Relaxed surfaces of CdZn4O5 (Cmc21)

Miller indices refer to the conventional cell with roughly a = 16.5 Å, b = 5.7 Å, c = 5.3 Å. A slab's termination, or an adsorbate's site, needn't be the most stable one. Unless it was free, the lattice is the bulk crystal's, which may come from another functional.

A (010) slab (8 Cd, 40 O and 32 Zn atoms), relaxed in r2SCAN+rVV10:
80
Lattice="5.2397 0 0 0 16.6035 0 0 0 23.9728" pbc="T T F"
O 3.273 6.438 7.138
O 3.273 10.165 7.138
O 3.276 3.315 7.236
O 3.276 13.288 7.236
O 3.053 0 7.388
Cd 5.164 0 7.458
Zn 5.069 6.56 7.541
Zn 5.069 10.044 7.541
Zn 5.069 3.406 7.631
Zn 5.069 13.197 7.631
Cd 2.65 8.302 7.922
O 0.456 8.302 8.008
Zn 2.657 1.733 8.1
Zn 2.637 4.911 8.087
Zn 2.637 11.693 8.087
Zn 2.657 14.871 8.1
O 0.695 1.834 8.253
O 0.675 5.007 8.267
O 0.675 11.597 8.267
O 0.695 14.769 8.253
O 3.32 1.854 10.011
O 3.297 4.98 10.025
O 3.297 11.624 10.025
O 3.32 14.749 10.011
Zn 0.034 1.75 10.136
Zn 0.034 14.853 10.136
Zn 0.014 4.93 10.18
Cd 0.04 8.302 10.21
O 3.065 8.302 10.176
Zn 0.014 11.674 10.18
O 0.472 0 10.876
Cd 2.7 0 10.92
Zn 2.664 3.391 11
Zn 2.665 6.564 10.978
Zn 2.665 10.04 10.978
Zn 2.664 13.212 11
O 0.687 3.329 11.092
O 0.702 6.468 11.135
O 0.702 10.136 11.135
O 0.687 13.275 11.092
O 3.322 6.468 12.838
O 3.322 10.136 12.838
O 3.307 3.329 12.881
O 3.307 13.275 12.881
Zn 0.044 3.391 12.972
Zn 0.045 6.564 12.994
Zn 0.045 10.04 12.994
Zn 0.044 13.212 12.972
Cd 0.08 0 13.053
O 3.091 0 13.097
Zn 2.654 1.75 13.837
Zn 2.634 4.93 13.793
O 0.445 8.302 13.797
Cd 2.66 8.302 13.763
Zn 2.634 11.674 13.793
Zn 2.654 14.853 13.837
O 0.678 4.98 13.948
O 0.678 11.624 13.948
O 0.7 1.854 13.962
O 0.7 14.749 13.962
O 3.315 1.834 15.72
O 3.295 5.007 15.706
O 3.295 11.597 15.706
O 3.315 14.769 15.72
Zn 0.037 1.733 15.873
Zn 0.017 4.911 15.886
Zn 0.017 11.693 15.886
Zn 0.037 14.871 15.873
O 3.076 8.302 15.965
Cd 0.03 8.302 16.051
Zn 2.449 3.406 16.342
Zn 2.449 13.197 16.342
Zn 2.45 6.56 16.432
Zn 2.45 10.044 16.432
Cd 2.544 0 16.515
O 0.433 0 16.585
O 0.656 3.315 16.737
O 0.656 13.288 16.737
O 0.653 6.438 16.834
O 0.653 10.165 16.834

A (100) slab (4 Cd, 20 O and 16 Zn atoms), relaxed in r2SCAN+rVV10:
40
Lattice="5.2397 0 0 0 5.6967 0 0 0 29.4576" pbc="T T F"
O 0.668 1.904 7.23
O 3.288 3.793 7.23
Zn 2.503 2.11 7.422
Zn 5.123 3.587 7.422
O 3.294 0.917 8.701
O 0.675 4.78 8.701
Zn 0.015 0.912 8.75
Zn 2.634 4.785 8.75
O 0.44 1.695 10.547
O 3.06 4.002 10.547
Cd 2.67 1.831 10.588
Cd 0.05 3.865 10.588
Zn 0.027 0.946 12.321
Zn 2.647 4.751 12.321
O 3.301 0.897 12.434
O 0.681 4.8 12.434
O 0.663 1.934 13.899
O 3.283 3.763 13.899
Zn 2.637 1.904 13.974
Zn 0.017 3.792 13.974
Zn 0.017 0.944 15.484
Zn 2.637 4.753 15.484
O 3.283 0.914 15.559
O 0.663 4.782 15.559
O 0.681 1.951 17.023
O 3.301 3.745 17.023
Zn 2.647 1.902 17.137
Zn 0.027 3.795 17.137
Cd 0.05 1.017 18.869
O 3.06 1.154 18.91
O 0.44 4.543 18.91
Cd 2.67 4.68 18.869
Zn 2.634 1.936 20.707
Zn 0.015 3.76 20.707
O 0.675 1.932 20.757
O 3.294 3.765 20.757
Zn 5.123 0.738 22.036
Zn 2.503 4.958 22.036
O 3.288 0.945 22.227
O 0.668 4.752 22.227

A (510) slab (8 Cd, 40 O and 32 Zn atoms), relaxed in r2SCAN+rVV10:
80
Lattice="5.2397 0 0 0 16.4848 0 0 0 24.2109" pbc="T T F"
O 0.647 1.854 7.08
O 0.403 14.738 7.187
O 0.662 8.372 7.385
Cd 2.506 14.816 7.361
Zn 2.436 1.817 7.529
O 0.658 5.095 7.461
O 0.663 11.568 7.46
Zn 2.49 5.095 7.669
Zn 2.464 8.326 7.767
Zn 2.469 11.529 7.797
Zn 0.031 3.392 8.026
O 3.309 3.424 8.05
Cd 0.03 0.122 8.168
Zn 0.031 6.75 8.162
Zn 0.026 13.189 8.249
O 3.063 0.195 8.332
O 3.305 6.694 8.318
Zn 0.034 9.953 8.258
O 3.311 9.924 8.383
O 3.302 13.124 8.417
O 0.463 3.138 10.023
O 0.707 6.841 10.073
Cd 2.68 3.253 10.192
Zn 2.653 6.74 10.236
O 0.68 10.016 10.219
O 0.672 13.274 10.174
Zn 2.641 10.002 10.293
Zn 2.634 13.238 10.293
O 0.677 16.461 10.296
Zn 2.63 16.463 10.271
Cd 0.091 5.025 11.048
Zn 0.052 8.371 11.071
O 3.324 8.361 11.06
Zn 0.039 11.654 11.078
Zn 0.041 1.597 11.159
O 3.108 5.124 11.218
O 3.302 11.608 11.18
Zn 0.033 14.842 11.161
O 3.294 14.853 11.164
O 3.314 1.508 11.277
O 0.694 11.775 12.934
O 0.682 1.676 13.031
O 0.488 8.16 12.992
O 0.674 14.914 13.047
Zn 2.653 14.926 13.049
Zn 2.659 1.629 13.133
Zn 2.672 4.912 13.14
Zn 2.661 11.686 13.052
O 0.704 4.923 13.151
Cd 2.71 8.258 13.163
Zn 0.014 0.045 13.918
Zn 0.022 3.281 13.918
Zn 0.01 13.305 13.94
O 3.297 13.307 13.915
O 3.292 0.009 14.037
O 3.3 3.267 13.992
Zn 0.034 6.544 13.975
Cd 0.06 10.03 14.019
O 3.327 6.442 14.138
O 3.083 10.145 14.188
O 0.682 0.16 15.794
O 0.691 3.359 15.828
O 0.685 6.589 15.893
O 0.443 13.088 15.879
Zn 2.646 0.094 15.962
Zn 2.654 3.33 15.953
Zn 2.651 6.534 16.049
Cd 2.649 13.161 16.043
O 0.689 9.86 16.161
Zn 2.651 9.892 16.184
Zn 5.089 1.754 16.414
Zn 5.083 4.957 16.444
Zn 5.11 8.188 16.542
O 3.278 8.188 16.75
Zn 5.056 11.466 16.682
O 3.283 1.715 16.751
O 3.281 4.911 16.826
Cd 5.126 14.952 16.85
O 3.023 15.03 17.024
O 3.267 11.429 17.13

A (310) slab (6 Cd, 30 O and 24 Zn atoms), relaxed in r2SCAN+rVV10:
60
Lattice="5.2397 0 0 0 11.9138 0 0 0 26.2193" pbc="T T F"
O 0.666 4.24 7.082
Zn 2.476 4.058 7.489
O 3.081 2.323 7.886
Cd 5.209 2.406 7.863
Zn 0.033 5.571 8.319
O 3.3 5.589 8.329
O 0.658 7.368 8.252
Zn 2.501 7.311 8.426
O 0.647 10.61 8.938
Zn 0.025 8.83 9.303
Zn 2.463 10.475 9.29
O 3.289 8.743 9.422
Zn 2.637 1.736 9.675
O 0.676 1.726 9.787
O 0.452 4.88 10.221
Zn 0.02 11.86 10.253
O 3.29 11.89 10.261
Cd 2.678 4.952 10.388
O 3.303 3 11.047
Zn 0.03 3.125 10.992
O 0.685 8.49 11.196
Zn 2.64 8.361 11.314
Cd 0.084 6.467 11.674
O 3.09 6.538 11.838
O 0.666 11.536 12.122
Zn 2.637 11.55 12.112
O 3.299 9.746 12.502
Zn 0.032 9.723 12.55
O 0.675 2.798 12.818
Zn 2.647 2.732 12.869
O 3.295 0.944 13.401
Zn 0.027 1.01 13.351
O 0.68 5.909 13.717
Zn 2.652 5.933 13.669
Zn 0.017 4.106 14.107
O 3.286 4.12 14.098
O 0.47 9.118 14.382
Cd 2.704 9.189 14.546
Zn 0.02 7.295 14.905
O 3.305 7.166 15.023
Zn 2.65 0.616 15.228
O 0.683 0.741 15.173
Cd 0.058 10.703 15.831
O 0.67 3.765 15.959
Zn 2.64 3.796 15.966
O 3.072 10.776 15.999
O 3.296 2.015 16.432
Zn 0.017 2.006 16.545
O 0.669 6.912 16.798
Zn 5.083 5.181 16.929
Zn 2.645 6.826 16.917
O 3.267 5.046 17.281
Zn 5.121 8.345 17.793
O 0.68 10.067 17.891
Zn 2.653 10.084 17.901
O 3.278 8.287 17.967
O 0.461 1.419 18.333
Cd 2.589 1.336 18.356
Zn 5.096 11.598 18.73
O 3.286 11.416 19.138

A (110) slab (4 Cd, 20 O and 16 Zn atoms), relaxed in r2SCAN+rVV10:
40
Lattice="5.2397 0 0 0 8.7768 0 0 0 24.6506" pbc="T T F"
O 3.292 0.255 7.08
Zn 5.107 0.311 7.481
O 0.696 1.938 7.834
Zn 2.55 1.742 7.929
O 3.296 5.4 8.33
Cd 2.668 7.424 8.364
O 0.454 7.479 8.423
Zn 5.112 5.665 8.644
O 3.301 2.519 9.522
Zn 0.027 2.618 9.512
Zn 2.648 4.364 9.797
O 0.678 4.446 9.869
Cd 0.048 8.217 10.503
O 3.057 8.191 10.52
Zn 2.65 1.294 10.935
O 0.684 1.457 10.972
O 3.293 5.001 11.568
Zn 0.022 4.972 11.678
Zn 2.655 6.84 11.889
O 0.682 6.784 12.009
O 3.302 1.993 12.642
Zn 0.035 1.937 12.761
Zn 2.642 3.805 12.973
O 0.673 3.776 13.082
O 3.304 7.32 13.678
Zn 0.03 7.483 13.715
O 0.437 0.586 14.131
Cd 2.668 0.56 14.148
O 3.298 4.33 14.782
Zn 0.029 4.413 14.853
Zn 2.646 6.159 15.139
O 0.681 6.258 15.129
Zn 2.492 3.111 16.006
O 3.074 1.298 16.228
Cd 0.048 1.353 16.286
O 0.676 3.377 16.321
Zn 5.17 7.035 16.722
O 3.316 6.839 16.816
Zn 2.487 8.466 17.17
O 0.672 8.522 17.571

A (530) slab (14 Cd, 70 O and 56 Zn atoms), relaxed in r2SCAN+rVV10:
140
Lattice="5.2397 0 0 0 28.6897 0 0 0 24.5773" pbc="T T F"
O 3.303 19.336 7.097
O 0.443 26.662 7.133
O 0.694 9.731 7.237
O 3.27 1.929 7.319
Cd 2.564 26.571 7.276
O 0.665 3.939 7.399
O 3.087 7.624 7.375
Cd 5.208 7.749 7.38
O 3.311 13.271 7.353
O 0.685 15.206 7.374
O 3.316 24.607 7.386
Zn 2.507 9.409 7.55
Zn 5.126 19.471 7.468
O 0.698 21.151 7.462
Zn 5.077 2.269 7.572
Zn 5.128 13.531 7.634
Zn 2.506 14.936 7.592
Zn 2.549 20.971 7.598
Zn 5.138 24.94 7.649
Zn 2.479 3.604 7.651
O 0.446 18.118 8.744
Zn 0.036 10.57 8.842
O 3.312 10.57 8.845
Cd 2.665 18.116 8.752
Zn 2.639 0.994 8.906
O 0.675 1.169 8.924
Zn 2.642 12.393 8.949
Zn 0.027 16.213 8.89
O 3.287 4.743 8.997
Zn 0.02 4.785 9.031
Zn 2.648 6.601 8.96
O 0.67 12.429 9.042
O 3.3 16.055 8.957
O 3.307 21.997 9.046
Zn 0.033 22.087 9.011
Zn 2.658 23.856 9.033
Cd 0.043 27.782 8.951
O 0.683 6.605 9.082
O 0.687 23.94 9.086
O 3.051 27.78 9.059
O 3.289 2.018 10.484
O 0.452 9.484 10.473
Zn 0.019 1.99 10.592
O 3.301 7.417 10.646
Zn 0.025 7.574 10.649
Cd 2.675 9.493 10.637
O 3.279 13.348 10.595
Zn 0.017 13.447 10.624
Zn 2.637 15.229 10.625
O 0.658 15.323 10.583
Cd 0.049 19.163 10.644
O 0.66 3.852 10.686
Zn 2.641 3.861 10.66
O 3.059 19.182 10.69
Zn 2.646 21.107 10.681
O 0.683 21.242 10.675
Zn 0.021 24.81 10.739
O 3.287 24.826 10.656
O 0.67 26.655 10.737
Zn 2.636 26.682 10.652
O 0.453 0.837 12.114
Cd 2.681 0.886 12.237
O 3.291 16.202 12.198
O 3.305 22.124 12.21
O 3.289 4.744 12.284
Zn 0.026 4.835 12.275
Zn 2.646 6.614 12.303
O 0.67 6.705 12.293
Cd 0.061 10.562 12.34
Zn 2.646 12.526 12.267
O 0.679 12.64 12.271
Zn 0.032 16.173 12.256
Zn 2.652 18.069 12.257
Zn 0.032 22.069 12.32
Zn 2.652 23.965 12.321
O 3.299 27.499 12.307
Zn 0.026 27.612 12.311
O 0.685 18.014 12.367
O 0.671 23.937 12.379
O 3.073 10.611 12.463
O 3.29 13.483 13.84
Zn 2.64 15.328 13.838
Cd 0.055 1.956 13.94
Zn 2.645 3.875 13.928
O 0.681 4.032 13.932
Zn 0.021 7.587 13.918
O 3.28 7.597 13.891
Zn 0.016 13.457 13.925
O 0.667 15.312 13.922
O 3.303 18.897 13.903
Zn 0.026 19.031 13.897
O 0.439 20.956 13.887
Cd 2.669 20.975 13.933
Zn 2.639 9.459 13.985
O 3.278 24.815 13.994
Zn 0.017 24.909 13.953
Zn 2.637 26.692 13.954
O 0.659 26.79 13.983
O 3.072 1.965 14.104
O 0.669 9.43 14.094
O 3.303 4.844 15.496
Zn 2.64 6.664 15.547
O 0.431 12.358 15.518
O 3.307 16.199 15.491
Zn 0.038 16.282 15.544
O 0.688 18.142 15.532
O 3.29 27.709 15.535
Zn 0.028 4.848 15.617
O 0.667 6.705 15.581
Cd 2.663 12.356 15.626
Zn 2.653 18.051 15.566
O 0.68 24.083 15.62
Zn 0.022 27.745 15.628
O 0.692 0.879 15.732
Zn 2.656 0.879 15.736
O 3.295 10.28 15.654
Zn 0.019 10.454 15.671
Zn 2.647 23.926 15.687
Cd 0.046 22.022 15.826
O 3.065 22.02 15.834
Zn 5.099 7.844 16.926
Zn 2.518 15.199 16.929
Zn 2.508 26.608 16.943
Zn 5.127 2.039 17.028
Zn 2.457 9.179 17.005
Zn 5.169 19.168 16.979
Zn 5.126 25.203 16.985
O 3.318 18.987 17.116
Zn 2.506 20.667 17.11
Cd 2.588 3.699 17.197
O 0.467 3.824 17.202
O 3.285 7.509 17.178
O 0.696 15.531 17.191
O 3.305 24.932 17.203
O 0.691 26.867 17.224
O 3.314 1.718 17.34
O 0.65 9.519 17.259
Cd 5.184 13.567 17.301
O 3.062 13.476 17.444
O 0.683 20.803 17.481

A (310) slab (10 Cd, 50 O and 40 Zn atoms), relaxed in r2SCAN+rVV10 with the first 40 atoms held:
100
Lattice="5.2397 0 0 0 11.9138 0 0 0 34.1585" pbc="T T F"
O 3.268 0.932 13.346
Zn 0.004 0.995 13.322
Zn 2.626 5.929 13.712
O 0.66 5.897 13.805
O 3.268 4.123 14.15
Zn 0.004 4.101 14.212
O 0.444 9.063 14.31
Cd 2.656 9.139 14.384
Zn 0.006 7.281 15.025
O 0.66 0.639 15.129
O 3.28 7.189 15.06
Zn 2.626 0.547 15.164
Cd 0.036 10.602 15.805
O 3.064 10.679 15.879
O 0.648 3.705 16.039
Zn 2.624 3.727 15.976
O 3.28 1.931 16.384
Zn 0.006 1.899 16.477
O 0.648 6.895 16.843
Zn 2.624 6.833 16.867
O 3.268 5.018 17.316
Zn 0.004 5.081 17.292
Zn 2.626 10.015 17.681
O 0.66 9.983 17.775
O 3.268 8.209 18.119
Zn 0.004 8.187 18.182
O 0.444 1.235 18.279
Cd 2.656 1.311 18.353
O 3.28 11.275 19.029
Zn 0.006 11.367 18.995
Zn 2.626 4.633 19.133
O 0.66 4.725 19.099
Cd 0.036 2.774 19.775
O 3.064 2.851 19.849
Zn 2.624 7.813 19.946
O 0.648 7.791 20.009
Zn 0.006 5.985 20.447
O 3.28 6.017 20.354
Zn 2.624 10.919 20.836
O 0.648 10.981 20.813
O 0.644 4.255 7.111
Zn 2.455 4.069 7.504
O 3.058 2.333 7.892
Cd 5.183 2.421 7.884
O 0.633 7.377 8.194
Zn 0.013 5.583 8.356
O 3.28 5.594 8.351
Zn 2.472 7.314 8.376
O 0.628 10.612 8.917
Zn 2.449 10.482 9.247
Zn 0.007 8.826 9.268
O 3.269 8.745 9.37
Zn 2.613 1.769 9.688
O 0.653 1.756 9.816
Zn 0 11.872 10.22
O 3.271 11.907 10.207
O 0.427 4.912 10.264
Cd 2.656 4.982 10.413
Zn 0.01 3.151 11.034
O 3.279 3.026 11.07
Zn 2.619 8.34 11.245
O 0.665 8.458 11.151
Cd 0.069 6.467 11.771
O 3.068 6.551 11.887
Zn 2.611 11.556 12.048
O 0.644 11.528 12.085
O 3.289 9.752 12.398
Zn 0.018 9.711 12.494
Zn 2.623 2.747 12.892
O 0.646 2.81 12.867
O 3.266 9.103 21.292
Zn 0.003 9.167 21.267
Zn 2.638 2.203 21.664
O 0.669 2.161 21.76
O 3.264 0.385 22.074
Zn 5.231 0.358 22.111
O 0.448 5.363 22.271
Cd 2.689 5.447 22.388
Zn 5.239 3.574 22.913
O 3.285 3.456 23.007
Zn 2.63 8.763 23.125
O 0.659 8.888 23.088
Cd 0.036 6.932 23.745
Zn 2.62 0.042 23.938
O 3.047 7.002 23.895
O 0.651 0.007 23.952
O 3.273 10.158 24.343
Zn 5.233 10.145 24.47
O 0.649 3.169 24.789
Zn 5.069 1.431 24.912
Zn 2.627 3.088 24.891
O 3.248 1.301 25.242
Zn 5.092 4.6 25.782
O 0.66 6.32 25.807
Zn 2.633 6.33 25.803
O 3.253 4.536 25.965
Cd 2.563 9.493 26.274
O 0.438 9.581 26.266
Zn 5.075 7.845 26.654
O 3.264 7.659 27.047

A (010) slab (12 Cd, 60 O and 48 Zn atoms), relaxed in r2SCAN+rVV10 with the first 40 atoms held:
120
Lattice="5.2397 0 0 0 16.6035 0 0 0 29.6696" pbc="T T F"
O 3.268 3.327 12.902
Zn 0.004 3.388 12.93
Zn 0.006 6.547 12.929
O 3.28 6.458 12.887
Zn 0.006 10.057 12.929
O 3.28 10.146 12.887
Zn 0.004 13.216 12.93
O 3.268 13.276 12.902
Cd 0.036 0 13.006
O 3.064 0 13.113
O 0.444 8.302 13.709
Cd 2.656 8.302 13.815
O 0.66 1.844 13.934
Zn 2.626 1.755 13.892
Zn 2.624 4.914 13.891
O 0.648 4.974 13.919
O 0.648 11.629 13.919
Zn 2.624 11.69 13.891
O 0.66 14.759 13.934
Zn 2.626 14.848 13.892
O 3.28 1.844 15.735
O 3.28 14.759 15.735
Zn 0.006 1.755 15.777
Zn 0.004 4.914 15.778
O 3.268 4.974 15.751
O 3.268 11.629 15.751
Zn 0.004 11.69 15.778
Zn 0.006 14.848 15.777
Cd 0.036 8.302 15.855
O 3.064 8.302 15.961
O 0.444 0 16.557
Cd 2.656 0 16.663
Zn 2.624 3.388 16.739
Zn 2.626 6.547 16.741
Zn 2.626 10.057 16.741
Zn 2.624 13.216 16.739
O 0.648 3.327 16.767
O 0.66 6.458 16.783
O 0.66 10.146 16.783
O 0.648 13.276 16.767
O 3.262 3.317 7.237
O 3.263 6.443 7.15
O 3.263 10.16 7.15
O 3.262 13.286 7.237
O 3.045 0 7.389
Cd 5.158 0 7.431
Zn 5.066 6.561 7.523
Zn 5.066 10.042 7.523
Zn 5.061 3.405 7.603
Zn 5.061 13.199 7.603
O 0.454 8.302 7.992
Cd 2.649 8.302 7.956
Zn 2.647 1.732 8.105
Zn 2.631 4.912 8.098
Zn 2.631 11.691 8.098
Zn 2.647 14.871 8.105
O 0.682 1.834 8.232
O 0.666 5.003 8.245
O 0.666 11.601 8.245
O 0.682 14.77 8.232
O 3.299 1.855 10.016
O 3.278 4.981 10.037
O 3.278 11.623 10.037
O 3.299 14.748 10.016
Zn 0.013 1.749 10.11
Zn 5.236 4.919 10.149
Zn 5.236 11.684 10.149
Zn 0.013 14.854 10.11
Cd 0.031 8.302 10.19
O 3.054 8.302 10.211
O 0.457 0 10.847
Cd 2.684 0 10.936
Zn 2.649 3.392 11.022
Zn 2.654 6.559 11.018
Zn 2.654 10.045 11.018
Zn 2.649 13.212 11.022
O 0.667 3.323 11.072
O 0.685 6.458 11.098
O 0.685 10.145 11.098
O 0.667 13.28 11.072
O 3.287 3.323 18.597
Zn 0.029 3.392 18.648
O 3.305 6.458 18.572
O 3.305 10.145 18.572
Zn 0.029 13.212 18.648
O 3.287 13.28 18.597
Cd 0.064 0 18.734
Zn 0.035 6.559 18.651
Zn 0.035 10.045 18.651
O 3.077 0 18.822
Zn 2.616 4.919 19.521
O 0.434 8.302 19.458
Cd 2.651 8.302 19.479
Zn 2.616 11.684 19.521
Zn 2.633 1.749 19.56
O 0.659 4.981 19.632
O 0.659 11.623 19.632
Zn 2.633 14.854 19.56
O 0.679 1.855 19.654
O 0.679 14.748 19.654
O 3.302 1.834 21.438
O 3.285 5.003 21.425
O 3.285 11.601 21.425
O 3.302 14.77 21.438
Zn 0.027 1.732 21.565
Zn 0.011 4.912 21.572
Zn 0.011 11.691 21.572
Zn 0.027 14.871 21.565
Cd 0.029 8.302 21.713
O 3.073 8.302 21.677
Zn 2.441 3.405 22.067
Zn 2.447 6.561 22.146
Zn 2.447 10.042 22.146
Zn 2.441 13.199 22.067
Cd 2.538 0 22.239
O 0.425 0 22.281
O 0.642 3.317 22.433
O 0.642 13.286 22.433
O 0.643 6.443 22.519
O 0.643 10.16 22.519

A (510) slab (12 Cd, 60 O and 48 Zn atoms), relaxed in r2SCAN+rVV10 with the first 40 atoms held:
120
Lattice="5.2397 0 0 0 16.4848 0 0 0 29.9487" pbc="T T F"
O 0.66 11.714 12.928
O 0.444 8.129 12.973
Cd 2.656 8.221 13.026
Zn 2.626 11.633 12.983
Zn 2.624 14.915 13.007
O 0.648 1.714 13.085
Zn 2.624 1.659 13.123
Zn 2.626 4.943 13.147
O 0.648 14.909 13.073
O 0.66 4.935 13.245
O 3.28 13.27 13.835
Zn 0.006 13.261 13.933
O 3.268 0.006 13.995
Zn 0.004 0.061 13.957
O 3.268 3.296 14.007
Zn 0.004 3.29 14.073
Zn 0.006 6.572 14.096
Cd 0.036 9.983 14.054
O 3.064 10.075 14.107
O 3.28 6.491 14.152
O 0.66 0.151 15.797
O 0.444 13.051 15.842
Zn 2.626 0.07 15.852
O 0.648 3.345 15.942
Zn 2.624 3.352 15.875
Cd 2.656 13.143 15.895
O 0.648 6.636 15.953
Zn 2.624 6.581 15.992
Zn 2.626 9.865 16.016
O 0.66 9.857 16.114
O 3.28 1.707 16.703
Zn 0.006 1.698 16.802
Zn 0.004 4.982 16.826
O 3.268 4.928 16.864
Zn 0.004 8.212 16.942
O 3.268 8.218 16.876
Cd 0.036 14.905 16.922
O 3.28 11.412 17.021
Zn 0.006 11.494 16.965
O 3.064 14.997 16.976
O 0.621 1.861 7.122
O 0.388 14.757 7.213
O 0.628 5.088 7.421
O 0.637 8.36 7.369
O 0.637 11.579 7.445
Cd 2.493 14.836 7.362
Zn 2.416 1.825 7.544
Zn 2.458 5.086 7.625
Zn 2.446 8.321 7.72
Zn 2.449 11.543 7.754
Zn 0.009 3.406 8.064
O 3.286 3.433 8.063
Zn 0.009 6.735 8.149
Cd 0.012 0.13 8.216
Zn 0.015 9.952 8.225
O 3.044 0.206 8.348
O 3.279 6.684 8.27
O 3.288 9.928 8.315
Zn 0.009 13.194 8.254
O 3.282 13.128 8.395
O 0.432 3.178 10.062
O 0.675 6.81 10.058
Cd 2.652 3.284 10.199
Zn 2.623 6.719 10.177
O 0.657 10.005 10.187
Zn 2.618 10.002 10.22
O 0.649 13.278 10.183
O 0.656 0.005 10.346
Zn 2.609 0.002 10.285
Zn 2.614 13.241 10.269
Zn 0.036 8.359 11.048
O 3.309 8.355 10.964
Cd 0.066 5.045 11.147
Zn 0.022 11.637 11.068
O 3.28 11.594 11.128
O 3.277 14.858 11.138
Zn 0.023 1.635 11.208
O 3.074 5.151 11.241
Zn 0.019 14.848 11.182
O 3.29 1.538 11.284
O 0.454 1.491 18.708
Zn 2.643 5.007 18.741
O 0.67 5.104 18.665
Cd 2.686 1.596 18.801
O 0.657 8.269 18.81
Zn 2.639 8.279 18.766
O 0.661 11.532 18.821
Zn 2.642 11.489 18.881
Zn 2.656 14.767 18.901
O 0.689 14.772 18.985
O 3.276 6.637 19.603
Zn 5.229 6.64 19.664
Zn 5.234 9.885 19.68
Zn 5.238 13.124 19.728
Cd 0.032 3.358 19.75
O 3.269 9.849 19.765
O 3.277 13.122 19.762
Zn 0.003 16.407 19.772
O 3.052 3.464 19.887
O 3.295 16.317 19.89
O 0.424 6.435 21.601
O 0.662 9.999 21.554
O 0.668 13.198 21.633
Cd 2.632 6.512 21.733
Zn 2.629 9.932 21.695
Zn 2.635 13.175 21.724
O 0.659 16.442 21.678
Zn 2.628 16.391 21.8
O 0.666 3.209 21.886
Zn 2.629 3.236 21.885
Zn 5.069 11.583 22.195
Zn 5.066 14.805 22.229
Zn 5.078 1.555 22.324
Zn 5.036 4.816 22.404
O 3.248 1.554 22.527
O 3.257 11.547 22.504
Cd 5.113 8.291 22.587
O 3.257 14.766 22.579
O 3.007 8.37 22.736
O 3.241 4.781 22.826

A (100) slab (6 Cd, 30 O and 24 Zn atoms), relaxed in r2SCAN+rVV10 with the first 28 atoms held:
60
Lattice="5.2397 0 0 0 5.6967 0 0 0 37.7593" pbc="T T F"
O 0.648 1.933 13.905
O 3.268 3.764 13.905
Zn 2.624 1.905 13.966
Zn 0.004 3.792 13.966
Zn 0.004 0.944 15.492
Zn 2.624 4.753 15.492
O 3.268 0.916 15.552
O 0.648 4.781 15.552
O 0.66 1.948 17.036
O 3.28 3.749 17.036
Zn 2.626 1.906 17.125
Zn 0.006 3.791 17.125
Cd 0.036 1.02 18.88
O 3.064 1.126 18.88
O 0.444 4.571 18.88
Cd 2.656 4.677 18.88
Zn 2.626 1.906 20.635
Zn 0.006 3.791 20.635
O 0.66 1.948 20.724
O 3.28 3.749 20.724
O 3.268 0.916 22.207
O 0.648 4.781 22.207
Zn 0.004 0.944 22.268
Zn 2.624 4.753 22.268
Zn 2.624 1.905 23.793
Zn 0.004 3.792 23.793
O 0.648 1.933 23.854
O 3.268 3.764 23.854
O 0.658 1.903 7.229
O 3.278 3.793 7.229
Zn 2.494 2.11 7.42
Zn 5.113 3.587 7.42
Zn 0.006 0.913 8.749
O 3.285 0.917 8.699
O 0.666 4.78 8.699
Zn 2.626 4.784 8.749
O 0.431 1.695 10.548
O 3.051 4.002 10.548
Cd 2.662 1.831 10.585
Cd 0.042 3.866 10.585
Zn 0.019 0.947 12.322
Zn 2.639 4.75 12.322
O 3.293 0.897 12.431
O 0.673 4.8 12.431
O 3.293 0.897 25.328
O 0.673 4.8 25.328
Zn 0.019 0.947 25.437
Zn 2.639 4.75 25.437
O 0.431 1.695 27.212
Cd 2.662 1.831 27.174
Cd 0.042 3.866 27.174
O 3.051 4.002 27.212
Zn 0.006 0.913 29.01
Zn 2.626 4.784 29.01
O 3.285 0.917 29.06
O 0.666 4.78 29.06
Zn 2.494 2.11 30.339
Zn 5.113 3.587 30.339
O 0.658 1.903 30.531
O 3.278 3.793 30.531

A (110) slab (6 Cd, 30 O and 24 Zn atoms), relaxed in r2SCAN+rVV10 with the first 28 atoms held:
60
Lattice="5.2397 0 0 0 8.7768 0 0 0 30.039" pbc="T T F"
Zn 0.004 4.954 11.623
O 3.268 5.002 11.577
Zn 2.626 6.811 12.003
O 0.66 6.74 12.072
Zn 0.006 1.966 12.647
O 3.28 2.036 12.578
Zn 2.624 3.823 13.027
O 0.648 3.775 13.073
O 3.28 7.325 13.775
Zn 0.006 7.423 13.786
O 0.444 0.559 13.954
Cd 2.656 0.593 14.055
Zn 0.004 4.435 14.813
O 3.268 4.369 14.806
Zn 2.624 6.19 15.226
O 0.648 6.257 15.233
Cd 0.036 1.255 15.984
O 3.064 1.29 16.085
Zn 2.626 3.203 16.253
O 0.66 3.301 16.264
Zn 0.004 6.803 17.012
O 3.268 6.851 16.966
Zn 2.626 8.66 17.392
O 0.66 8.589 17.461
Zn 0.006 3.815 18.036
O 3.28 3.885 17.967
Zn 2.624 5.671 18.416
O 0.648 5.623 18.462
O 3.276 0.23 7.12
Zn 5.097 0.303 7.497
O 0.668 1.962 7.745
Zn 2.515 1.754 7.879
O 3.278 5.413 8.339
Cd 2.654 7.44 8.455
O 0.44 7.499 8.478
Zn 5.095 5.683 8.628
Zn 0.002 2.625 9.428
O 3.279 2.524 9.475
O 0.663 4.441 9.834
Zn 2.638 4.366 9.803
Cd 0.029 8.19 10.581
O 3.037 8.172 10.617
Zn 2.631 1.302 10.886
O 0.666 1.462 10.881
O 3.285 0.387 19.158
Zn 0.011 0.547 19.153
O 0.417 2.453 19.422
Cd 2.648 2.436 19.458
O 3.282 6.184 20.205
Zn 0.018 6.26 20.236
Zn 2.622 8.001 20.611
O 0.659 8.102 20.564
Zn 2.475 4.942 21.411
O 3.06 3.127 21.561
Cd 0.034 3.185 21.584
O 0.658 5.212 21.7
Zn 5.135 0.095 22.16
O 3.288 8.663 22.294
Zn 2.477 1.546 22.542
O 0.656 1.619 22.919
